Relaxed structures from a DFT study of SiH2(NHtBu)2 adsorbed on 4H-SiC(0001), with one OH on each top Si atom

They can include metastable forms and reference structures, such as a clean host or a free molecule. Learned potentials proposed many of the starting structures, and made any amorphous part.

A slab (C96H66N2O22Si89), relaxed in r2SCAN+rVV10 with the first 66 atoms held:
275
Lattice="14.0911 0 0 -4.026 12.7843 0 0 0 35" pbc="T T F"
H 0 0 5
H 3.02 0.581 5
H 6.039 1.162 5
H 9.059 1.743 5
H 12.078 2.324 5
H 1.007 2.905 5
H 4.026 3.486 5
H 7.046 4.067 5
H 10.065 4.649 5
H -1.006 5.23 5
H 2.013 5.811 5
H 5.033 6.392 5
H 8.052 6.973 5
H 11.072 7.554 5
H 0 8.135 5
H 3.02 8.716 5
H 6.039 9.297 5
H 9.059 9.879 5
H -2.013 10.46 5
H 1.007 11.041 5
H 4.026 11.622 5
H 7.046 12.203 5
C 0 0 6.098
C 3.019 0.581 6.098
C 6.039 1.162 6.098
C 9.059 1.743 6.098
C 12.078 2.324 6.098
C 1.006 2.906 6.098
C 4.026 3.487 6.098
C 7.045 4.068 6.098
C 10.065 4.649 6.098
C -1.006 5.23 6.098
C 2.013 5.811 6.098
C 5.032 6.392 6.098
C 8.052 6.973 6.098
C 11.072 7.554 6.098
C 0 8.136 6.098
C 3.019 8.717 6.098
C 6.039 9.298 6.098
C 9.059 9.879 6.098
C -2.013 10.46 6.098
C 1.006 11.041 6.098
C 4.026 11.622 6.098
C 7.045 12.203 6.098
Si 9.394 0 6.729
Si 12.414 0.581 6.729
Si 1.342 1.162 6.729
Si 4.362 1.743 6.729
Si 7.381 2.324 6.729
Si 10.4 2.906 6.729
Si -0.671 3.487 6.729
Si 2.349 4.068 6.729
Si 5.368 4.649 6.729
Si 8.387 5.23 6.729
Si 11.407 5.811 6.729
Si 0.336 6.392 6.729
Si 3.355 6.973 6.729
Si 6.375 7.554 6.729
Si 9.394 8.136 6.729
Si -1.677 8.717 6.729
Si 1.342 9.298 6.729
Si 4.362 9.879 6.729
Si 7.381 10.46 6.729
Si 10.4 11.041 6.729
Si -0.671 11.622 6.729
Si 2.349 12.203 6.729
C 9.395 -0.001 8.617
C 12.413 0.582 8.617
C 1.343 1.161 8.617
C 4.361 1.744 8.617
C 7.382 2.324 8.617
C 10.4 2.906 8.617
C -0.67 3.486 8.617
C 2.348 4.069 8.617
C 5.369 4.648 8.617
C 8.387 5.231 8.617
C 11.408 5.81 8.617
C 0.335 6.393 8.617
C 3.356 6.972 8.617
C 6.374 7.555 8.617
C 9.394 8.135 8.617
C -1.678 8.717 8.617
C 1.342 9.297 8.617
C 4.361 9.88 8.617
C 7.381 10.459 8.617
C 10.399 11.042 8.617
C -0.67 11.621 8.617
C 2.348 12.204 8.617
Si -0.002 0.001 9.245
Si 3.02 0.58 9.245
Si 6.038 1.163 9.246
Si 9.059 1.742 9.246
Si 12.077 2.325 9.246
Si 1.007 2.904 9.245
Si 4.025 3.487 9.245
Si 7.046 4.066 9.246
Si 10.064 4.65 9.246
Si -1.006 5.228 9.245
Si 2.012 5.812 9.246
Si 5.033 6.391 9.246
Si 8.051 6.974 9.246
Si 11.072 7.553 9.245
Si -0.001 8.136 9.245
Si 3.02 8.715 9.246
Si 6.038 9.298 9.245
Si 9.059 9.877 9.245
Si -2.015 10.461 9.245
Si 1.007 11.04 9.245
Si 4.025 11.623 9.245
Si 7.046 12.202 9.245
C 14.088 0.003 11.129
C 3.022 0.578 11.128
C 6.037 1.165 11.129
C 9.062 1.74 11.129
C 12.076 2.327 11.129
C 1.009 2.902 11.129
C 4.024 3.489 11.129
C 7.048 4.064 11.129
C 10.063 4.651 11.129
C -1.004 5.226 11.128
C 2.01 5.814 11.13
C 5.035 6.388 11.129
C 8.049 6.976 11.129
C 11.074 7.55 11.127
C -0.002 8.138 11.129
C 3.022 8.713 11.129
C 6.036 9.3 11.128
C 9.061 9.875 11.128
C -2.016 10.462 11.127
C 1.01 11.038 11.128
C 4.024 11.625 11.128
C 7.049 12.2 11.128
Si 7.713 0.585 11.764
Si 10.74 1.157 11.764
Si -0.34 1.747 11.765
Si 2.688 2.319 11.764
Si 5.7 2.909 11.765
Si 8.727 3.481 11.764
Si 11.738 4.071 11.764
Si 0.674 4.644 11.764
Si 3.687 5.233 11.764
Si 6.714 5.806 11.765
Si 9.725 6.396 11.764
Si -1.339 6.968 11.763
Si 1.673 7.559 11.766
Si 4.7 8.13 11.764
Si 7.712 8.72 11.764
Si 10.739 9.291 11.762
Si -0.34 9.883 11.762
Si 2.688 10.455 11.764
Si 5.7 11.044 11.763
Si 8.727 11.617 11.764
Si -2.353 12.207 11.763
Si 0.675 12.78 11.764
C 7.703 0.589 13.655
C 10.743 1.145 13.656
C -0.35 1.751 13.657
C 2.69 2.308 13.655
C 5.689 2.913 13.657
C 8.729 3.47 13.656
C 11.728 4.075 13.656
C 0.676 4.633 13.656
C 3.677 5.237 13.655
C 6.716 5.795 13.657
C 9.714 6.4 13.655
C -1.336 6.957 13.654
C 1.662 7.563 13.661
C 4.702 8.119 13.656
C 7.701 8.724 13.655
C 10.741 9.28 13.652
C -0.35 9.888 13.652
C 2.691 10.444 13.655
C 5.691 11.048 13.652
C 8.73 11.605 13.656
C -2.363 12.21 13.654
C 0.677 12.769 13.656
Si 14.071 0.005 14.266
Si 3.021 0.558 14.264
Si 6.019 1.167 14.266
Si 9.062 1.721 14.266
Si 12.057 2.33 14.266
Si 1.01 2.883 14.266
Si 4.005 3.491 14.265
Si 7.049 4.045 14.266
Si 10.043 4.655 14.265
Si -1.004 5.208 14.266
Si 1.992 5.815 14.262
Si 5.035 6.369 14.265
Si 8.03 6.979 14.265
Si 11.074 7.531 14.264
Si -0.024 8.145 14.263
Si 3.023 8.697 14.266
Si 6.018 9.304 14.264
Si 9.062 9.855 14.264
Si -2.036 10.464 14.259
Si 1.01 11.02 14.262
Si 4.008 11.629 14.263
Si 7.049 12.18 14.264
O 2.974 0.438 15.911
O 5.894 1.15 15.914
O 9.032 1.6 15.914
O 11.93 2.321 15.914
O 0.982 2.764 15.915
O 3.876 3.473 15.914
O 7.019 3.922 15.915
O 9.917 4.645 15.914
O -1.035 5.083 15.915
O 1.871 5.798 15.912
O 5.001 6.246 15.915
O 7.902 6.97 15.914
O 11.045 7.405 15.913
O -0.166 8.137 15.909
O 3.012 8.577 15.921
O 5.886 9.29 15.913
O 9.036 9.729 15.913
O -2.174 10.438 15.906
O 0.964 10.891 15.908
O 3.893 11.608 15.907
O 7.02 12.054 15.913
O 9.921 12.78 15.915
H 3.795 0.715 16.347
H 0.223 0.796 16.322
H 9.874 1.848 16.326
H 6.274 1.938 16.333
H 1.827 3.013 16.322
H 12.29 3.123 16.323
H 7.862 4.171 16.326
H 4.253 4.263 16.333
H -0.193 5.319 16.333
H 10.281 5.446 16.324
H 5.841 6.498 16.33
H 2.28 6.574 16.325
H -2.202 7.65 16.324
H 8.268 7.769 16.324
H 3.868 8.824 16.31
H 0.136 8.953 16.34
H 9.884 9.966 16.32
H 6.239 10.093 16.328
H -1.806 11.223 16.34
H 7.863 12.299 16.326
H 4.247 12.401 16.336
H 1.765 11.198 16.364
H 1.962 9.085 17.896
H 0.611 6.964 17.964
H -0.383 11.154 17.978
H 2.457 11.534 18.216
H 4.696 0.66 18.407
H 3.151 6.992 18.404
H -1.964 11.773 18.491
H 3.079 1.267 18.82
C -1.036 11.313 18.84
N 1.727 9.236 18.871
C 0.46 7.151 19.029
H -0.478 7.699 19.14
C 3.979 0.792 19.222
H -1.266 10.338 19.273
H 0.366 6.189 19.539
C 2.926 7.174 19.459
Si 2.095 10.8 19.463
C 1.62 7.964 19.606
H 3.759 7.737 19.886
C -0.37 12.222 19.87
H 4.428 1.469 19.953
H 2.863 6.206 19.963
H 3.248 10.848 20.407
N 0.857 11.579 20.365
H 1.789 0.128 20.733
C 1.352 8.241 21.082
C -1.313 12.428 21.053
H 0.439 8.825 21.209
H 1.179 12.003 21.224
H 2.177 8.794 21.54
H -1.561 11.47 21.513
H 1.243 7.298 21.62
H 3.179 0.279 21.812

A slab (C96H66N2O22Si89), relaxed in r2SCAN+rVV10 with the first 66 atoms held:
275
Lattice="14.0911 0 0 -4.026 12.7843 0 0 0 35" pbc="T T F"
H 0 0 5
H 3.02 0.581 5
H 6.039 1.162 5
H 9.059 1.743 5
H 12.078 2.324 5
H 1.007 2.905 5
H 4.026 3.486 5
H 7.046 4.067 5
H 10.065 4.649 5
H -1.006 5.23 5
H 2.013 5.811 5
H 5.033 6.392 5
H 8.052 6.973 5
H 11.072 7.554 5
H 0 8.135 5
H 3.02 8.716 5
H 6.039 9.297 5
H 9.059 9.879 5
H -2.013 10.46 5
H 1.007 11.041 5
H 4.026 11.622 5
H 7.046 12.203 5
C 0 0 6.098
C 3.019 0.581 6.098
C 6.039 1.162 6.098
C 9.059 1.743 6.098
C 12.078 2.324 6.098
C 1.006 2.906 6.098
C 4.026 3.487 6.098
C 7.045 4.068 6.098
C 10.065 4.649 6.098
C -1.006 5.23 6.098
C 2.013 5.811 6.098
C 5.032 6.392 6.098
C 8.052 6.973 6.098
C 11.072 7.554 6.098
C 0 8.136 6.098
C 3.019 8.717 6.098
C 6.039 9.298 6.098
C 9.059 9.879 6.098
C -2.013 10.46 6.098
C 1.006 11.041 6.098
C 4.026 11.622 6.098
C 7.045 12.203 6.098
Si 9.394 0 6.729
Si 12.414 0.581 6.729
Si 1.342 1.162 6.729
Si 4.362 1.743 6.729
Si 7.381 2.324 6.729
Si 10.4 2.906 6.729
Si -0.671 3.487 6.729
Si 2.349 4.068 6.729
Si 5.368 4.649 6.729
Si 8.387 5.23 6.729
Si 11.407 5.811 6.729
Si 0.336 6.392 6.729
Si 3.355 6.973 6.729
Si 6.375 7.554 6.729
Si 9.394 8.136 6.729
Si -1.677 8.717 6.729
Si 1.342 9.298 6.729
Si 4.362 9.879 6.729
Si 7.381 10.46 6.729
Si 10.4 11.041 6.729
Si -0.671 11.622 6.729
Si 2.349 12.203 6.729
C 9.395 -0.001 8.616
C 12.413 0.582 8.616
C 1.343 1.162 8.618
C 4.361 1.744 8.617
C 7.382 2.323 8.616
C 10.4 2.906 8.617
C -0.67 3.486 8.618
C 2.348 4.069 8.618
C 5.368 4.647 8.617
C 8.387 5.231 8.616
C 11.408 5.81 8.617
C 0.335 6.393 8.617
C 3.356 6.972 8.617
C 6.375 7.555 8.616
C 9.396 8.135 8.617
C -1.677 8.718 8.617
C 1.343 9.297 8.617
C 4.361 9.879 8.617
C 7.382 10.459 8.616
C 10.4 11.042 8.617
C -0.671 11.623 8.618
C 2.348 12.204 8.616
Si -0.001 0.001 9.246
Si 3.02 0.582 9.248
Si 6.038 1.162 9.245
Si 9.06 1.742 9.244
Si 12.078 2.325 9.245
Si 1.008 2.905 9.249
Si 4.024 3.486 9.247
Si 7.047 4.066 9.244
Si 10.064 4.65 9.245
Si -1.005 5.229 9.246
Si 2.012 5.812 9.246
Si 5.034 6.391 9.244
Si 8.052 6.974 9.244
Si 11.073 7.553 9.245
Si 0 8.136 9.246
Si 3.02 8.715 9.245
Si 6.039 9.298 9.244
Si 9.06 9.878 9.245
Si -2.014 10.461 9.246
Si 1.007 11.04 9.245
Si 4.025 11.623 9.244
Si 7.047 12.201 9.245
C -0.002 0.002 11.128
C 3.022 0.581 11.134
C 6.038 1.164 11.126
C 9.062 1.739 11.127
C 12.077 2.325 11.128
C 1.011 2.903 11.134
C 4.023 3.487 11.131
C 7.05 4.063 11.125
C 10.063 4.651 11.127
C -1.003 5.227 11.13
C 2.011 5.813 11.13
C 5.037 6.388 11.126
C 8.052 6.976 11.127
C 11.076 7.551 11.129
C -0.001 8.138 11.13
C 3.023 8.713 11.129
C 6.038 9.3 11.127
C 9.062 9.875 11.128
C -2.015 10.463 11.129
C 1.009 11.038 11.128
C 4.024 11.624 11.127
C 7.049 12.199 11.127
Si 7.713 0.584 11.762
Si 10.741 1.156 11.762
Si -0.338 1.746 11.767
Si 2.687 2.322 11.778
Si 5.701 2.908 11.761
Si 8.728 3.481 11.761
Si 11.739 4.069 11.762
Si 0.674 4.644 11.769
Si 3.688 5.232 11.761
Si 6.716 5.805 11.759
Si 9.727 6.396 11.764
Si -1.337 6.969 11.765
Si 1.675 7.557 11.767
Si 4.702 8.13 11.76
Si 7.714 8.72 11.762
Si 10.741 9.293 11.763
Si -0.339 9.883 11.764
Si 2.688 10.456 11.761
Si 5.7 11.044 11.762
Si 8.728 11.617 11.763
Si -2.353 12.207 11.764
Si 0.675 12.78 11.764
C 5.693 2.911 13.649
C 11.728 4.072 13.649
C 3.681 5.236 13.647
C 6.72 5.793 13.648
C 7.703 0.587 13.653
C 10.742 1.143 13.652
C -0.347 1.75 13.657
C 2.686 2.315 13.683
C 8.731 3.469 13.652
C 0.674 4.639 13.663
C 9.717 6.399 13.656
C -1.335 6.96 13.658
C 1.666 7.561 13.662
C 4.705 8.119 13.651
C 7.703 8.723 13.655
C 10.742 9.283 13.654
C -0.349 9.886 13.656
C 2.69 10.445 13.651
C 5.689 11.047 13.654
C 8.73 11.606 13.655
C -2.364 12.21 13.654
C 0.678 12.769 13.654
Si 5.04 6.368 14.249
Si 14.07 0.006 14.265
Si 3.022 0.556 14.266
Si 6.019 1.168 14.262
Si 9.063 1.719 14.262
Si 12.056 2.327 14.263
Si 0.998 2.895 14.287
Si 4.015 3.494 14.275
Si 7.051 4.043 14.258
Si 10.045 4.652 14.262
Si -1.012 5.209 14.263
Si 2.001 5.813 14.263
Si 8.032 6.978 14.262
Si 11.074 7.534 14.266
Si -0.018 8.142 14.268
Si 3.025 8.697 14.262
Si 6.019 9.303 14.261
Si 9.062 9.857 14.264
Si -2.034 10.466 14.263
Si 1.011 11.019 14.263
Si 4.005 11.627 14.262
Si 7.049 12.179 14.263
O 2.995 0.395 15.909
O 5.894 1.155 15.911
O 9.033 1.594 15.911
O 11.911 2.312 15.911
O 0.864 2.769 15.925
O 3.974 3.517 15.924
O 7.025 3.926 15.909
O 9.905 4.635 15.91
O -1.121 5.075 15.902
O 1.893 5.752 15.906
O 5.019 6.233 15.899
O 7.894 6.967 15.911
O 11.037 7.424 15.915
O -0.138 8.145 15.92
O 3.024 8.602 15.912
O 5.887 9.293 15.912
O 9.031 9.734 15.913
O -2.157 10.455 15.913
O 0.984 10.889 15.913
O 3.878 11.617 15.912
O 7.019 12.052 15.912
O 9.918 12.782 15.915
H 3.822 0.67 16.334
H 0.187 0.812 16.322
H 9.877 1.845 16.319
H 6.248 1.959 16.321
H 12.293 3.102 16.323
H 7.873 4.171 16.313
H 4.43 4.301 16.272
H 10.307 5.41 16.332
H 5.862 6.488 16.309
H -2.221 7.691 16.334
H 8.266 7.761 16.325
H 3.876 8.878 16.287
H 0.166 8.983 16.305
H 9.875 9.978 16.324
H 6.256 10.091 16.322
H 1.827 11.141 16.323
H -1.801 11.263 16.317
H 7.862 12.301 16.323
H 4.24 12.419 16.321
H -0.406 5.457 16.434
H 2.4 6.416 16.398
H 1.361 3.362 16.513
H 2.316 1.699 17.817
H 4.572 7.629 17.948
H 1.695 7.703 17.946
H 2.735 4.285 18.06
H -0.102 5.889 18.113
H 2.981 9.579 18.387
H 3.779 2.279 18.623
H 0.051 2.306 18.692
N 1.929 4.222 18.667
N 1.996 7.113 18.71
C 2.752 1.936 18.787
Si 1.083 5.693 18.988
H 4.55 6.223 19.014
C 4.446 7.311 18.983
H 2.791 1.022 19.383
C 2.921 9.246 19.427
C 1.934 3.003 19.506
C 3.07 7.726 19.514
H 5.247 7.753 19.581
C 0.494 2.508 19.67
H 1.957 9.559 19.834
H 3.714 9.744 19.987
H -0.122 3.252 20.18
H 0.469 1.59 20.262
H 0.558 5.578 20.373
H 3.581 3.63 20.769
C 2.555 3.272 20.882
C 2.943 7.285 20.97
H 3.044 6.2 21.063
H 1.985 4.025 21.43
H 1.977 7.577 21.386
H 2.575 2.36 21.484
H 3.733 7.742 21.568

A slab (C96H66N2O22Si89), relaxed in r2SCAN+rVV10 with the first 66 atoms held:
275
Lattice="14.0911 0 0 -4.026 12.7843 0 0 0 35" pbc="T T F"
H 0 0 5
H 3.02 0.581 5
H 6.039 1.162 5
H 9.059 1.743 5
H 12.078 2.324 5
H 1.007 2.905 5
H 4.026 3.486 5
H 7.046 4.067 5
H 10.065 4.649 5
H -1.006 5.23 5
H 2.013 5.811 5
H 5.033 6.392 5
H 8.052 6.973 5
H 11.072 7.554 5
H 0 8.135 5
H 3.02 8.716 5
H 6.039 9.297 5
H 9.059 9.879 5
H -2.013 10.46 5
H 1.007 11.041 5
H 4.026 11.622 5
H 7.046 12.203 5
C 0 0 6.098
C 3.019 0.581 6.098
C 6.039 1.162 6.098
C 9.059 1.743 6.098
C 12.078 2.324 6.098
C 1.006 2.906 6.098
C 4.026 3.487 6.098
C 7.045 4.068 6.098
C 10.065 4.649 6.098
C -1.006 5.23 6.098
C 2.013 5.811 6.098
C 5.032 6.392 6.098
C 8.052 6.973 6.098
C 11.072 7.554 6.098
C 0 8.136 6.098
C 3.019 8.717 6.098
C 6.039 9.298 6.098
C 9.059 9.879 6.098
C -2.013 10.46 6.098
C 1.006 11.041 6.098
C 4.026 11.622 6.098
C 7.045 12.203 6.098
Si 9.394 0 6.729
Si 12.414 0.581 6.729
Si 1.342 1.162 6.729
Si 4.362 1.743 6.729
Si 7.381 2.324 6.729
Si 10.4 2.906 6.729
Si -0.671 3.487 6.729
Si 2.349 4.068 6.729
Si 5.368 4.649 6.729
Si 8.387 5.23 6.729
Si 11.407 5.811 6.729
Si 0.336 6.392 6.729
Si 3.355 6.973 6.729
Si 6.375 7.554 6.729
Si 9.394 8.136 6.729
Si -1.677 8.717 6.729
Si 1.342 9.298 6.729
Si 4.362 9.879 6.729
Si 7.381 10.46 6.729
Si 10.4 11.041 6.729
Si -0.671 11.622 6.729
Si 2.349 12.203 6.729
C 9.395 -0.001 8.617
C 12.413 0.582 8.617
C 1.343 1.161 8.617
C 4.361 1.744 8.617
C 7.382 2.324 8.617
C 10.4 2.906 8.617
C -0.67 3.486 8.617
C 2.348 4.069 8.617
C 5.369 4.648 8.617
C 8.387 5.231 8.616
C 11.408 5.811 8.617
C 0.335 6.393 8.616
C 3.356 6.973 8.617
C 6.374 7.555 8.617
C 9.395 8.135 8.617
C -1.678 8.718 8.617
C 1.343 9.297 8.617
C 4.361 9.88 8.617
C 7.382 10.459 8.617
C 10.4 11.042 8.617
C -0.671 11.621 8.617
C 2.348 12.204 8.617
Si -0.001 0.001 9.246
Si 3.021 0.58 9.246
Si 6.038 1.163 9.246
Si 9.059 1.742 9.246
Si 12.077 2.325 9.245
Si 1.007 2.904 9.245
Si 4.025 3.488 9.245
Si 7.046 4.067 9.245
Si 10.064 4.65 9.245
Si -1.006 5.229 9.245
Si 2.012 5.812 9.245
Si 5.033 6.391 9.245
Si 8.051 6.974 9.245
Si 11.072 7.553 9.245
Si -0.001 8.136 9.245
Si 3.02 8.715 9.245
Si 6.038 9.299 9.246
Si 9.059 9.878 9.246
Si -2.015 10.461 9.245
Si 1.007 11.04 9.245
Si 4.025 11.623 9.246
Si 7.046 12.202 9.246
C -0.002 0.002 11.129
C 3.023 0.577 11.13
C 6.038 1.164 11.13
C 9.061 1.74 11.13
C 12.076 2.326 11.128
C 1.01 2.902 11.128
C 4.024 3.49 11.128
C 7.048 4.065 11.127
C 10.063 4.652 11.128
C -1.003 5.227 11.127
C 2.011 5.814 11.128
C 5.035 6.389 11.128
C 8.05 6.976 11.128
C 11.075 7.551 11.128
C -0.002 8.138 11.128
C 3.022 8.713 11.128
C 6.037 9.3 11.129
C 9.062 9.876 11.129
C -2.016 10.463 11.128
C 1.009 11.038 11.129
C 4.024 11.625 11.129
C 7.049 12.2 11.13
Si 7.713 0.584 11.768
Si 10.74 1.157 11.765
Si -0.338 1.747 11.763
Si 2.688 2.319 11.764
Si 5.699 2.909 11.761
Si 8.727 3.482 11.763
Si 11.74 4.071 11.762
Si 0.675 4.644 11.763
Si 3.687 5.234 11.763
Si 6.714 5.807 11.762
Si 9.726 6.397 11.763
Si -1.338 6.968 11.763
Si 1.674 7.558 11.764
Si 4.701 8.131 11.764
Si 7.713 8.72 11.764
Si 10.74 9.293 11.764
Si -0.34 9.882 11.763
Si 2.688 10.455 11.763
Si 5.7 11.045 11.765
Si 8.727 11.617 11.766
Si -2.352 12.207 11.765
Si 0.676 12.779 11.766
C 7.704 0.587 13.663
C 10.743 1.147 13.657
C -0.348 1.751 13.653
C 2.692 2.308 13.656
C 5.689 2.913 13.65
C 8.728 3.473 13.654
C 11.73 4.075 13.651
C 0.678 4.633 13.655
C 3.676 5.238 13.655
C 6.716 5.797 13.654
C 9.716 6.4 13.653
C -1.336 6.956 13.654
C 1.663 7.562 13.655
C 4.703 8.12 13.656
C 7.703 8.723 13.655
C 10.742 9.282 13.656
C -0.351 9.886 13.653
C 2.69 10.444 13.653
C 5.691 11.047 13.656
C 8.729 11.607 13.659
C -2.362 12.211 13.657
C 0.679 12.767 13.66
Si 14.07 0.007 14.267
Si 3.024 0.558 14.266
Si 6.02 1.17 14.265
Si 9.063 1.724 14.268
Si 12.06 2.331 14.261
Si 1.01 2.883 14.264
Si 4.006 3.493 14.263
Si 7.047 4.047 14.258
Si 10.047 4.655 14.26
Si -1.003 5.207 14.263
Si 1.992 5.817 14.264
Si 5.035 6.371 14.264
Si 8.033 6.978 14.264
Si 11.075 7.532 14.265
Si -0.022 8.141 14.263
Si 3.022 8.695 14.264
Si 6.02 9.302 14.266
Si 9.062 9.856 14.266
Si -2.034 10.466 14.265
Si 1.01 11.014 14.263
Si 4.007 11.623 14.27
Si 7.047 12.182 14.265
O 2.994 0.436 15.916
O 5.898 1.198 15.917
O 9.033 1.623 15.915
O 11.946 2.317 15.908
O 0.982 2.762 15.913
O 3.885 3.486 15.913
O 6.996 3.923 15.907
O 9.931 4.645 15.906
O -1.034 5.083 15.913
O 1.866 5.807 15.913
O 5.004 6.247 15.913
O 7.908 6.965 15.914
O 11.05 7.407 15.914
O -0.151 8.132 15.912
O 2.99 8.568 15.913
O 5.902 9.282 15.915
O 9.029 9.728 15.914
O -2.16 10.456 15.914
O 0.977 10.878 15.91
O 3.861 11.548 15.911
O 6.992 12.056 15.913
O 9.919 12.783 15.915
H 3.834 0.691 16.329
H 0.215 0.8 16.325
H 9.888 1.807 16.337
H 6.201 2.045 16.284
H 1.824 3.011 16.324
H 12.314 3.112 16.323
H 7.818 4.196 16.343
H 4.241 4.293 16.317
H -0.192 5.331 16.326
H 10.315 5.433 16.321
H 5.844 6.503 16.326
H 2.23 6.608 16.322
H -2.195 7.655 16.32
H 8.271 7.768 16.321
H 3.826 8.834 16.326
H 0.207 8.936 16.319
H 9.866 9.989 16.33
H 6.282 10.07 16.332
H 1.83 11.072 16.329
H -1.796 11.255 16.324
H 4.339 12.21 16.433
H 7.8 12.355 16.356
H 7.935 1.013 17.921
H 1.856 12.485 17.885
H 8.793 3.458 17.992
H 10.523 1.383 18.167
H 11.249 3.868 18.446
H 8.504 5.143 18.428
H 2.804 11.144 18.559
N 8.21 0.638 18.823
C 8.56 4.126 18.825
C 2.196 12.016 18.811
H 5.835 1.945 19.04
H 10.931 5.531 18.962
H 7.585 3.851 19.227
C 10.982 4.492 19.301
Si 9.719 1.214 19.409
H 1.317 11.684 19.368
C 7.039 0.234 19.625
C 9.643 4.036 19.898
C 6.162 1.447 19.957
H 11.779 4.415 20.045
H 10.357 0.205 20.289
N 9.728 2.644 20.373
H 5.271 1.145 20.513
H 6.723 2.164 20.559
H 4.132 11.508 20.707
H 9.192 5.972 20.769
C 3.486 12.363 20.918
C 9.272 4.928 21.079
H 10.261 2.577 21.23
H 8.066 0.283 21.543
H 8.318 4.615 21.507
H 2.625 12.015 21.491
H 10.035 4.869 21.861
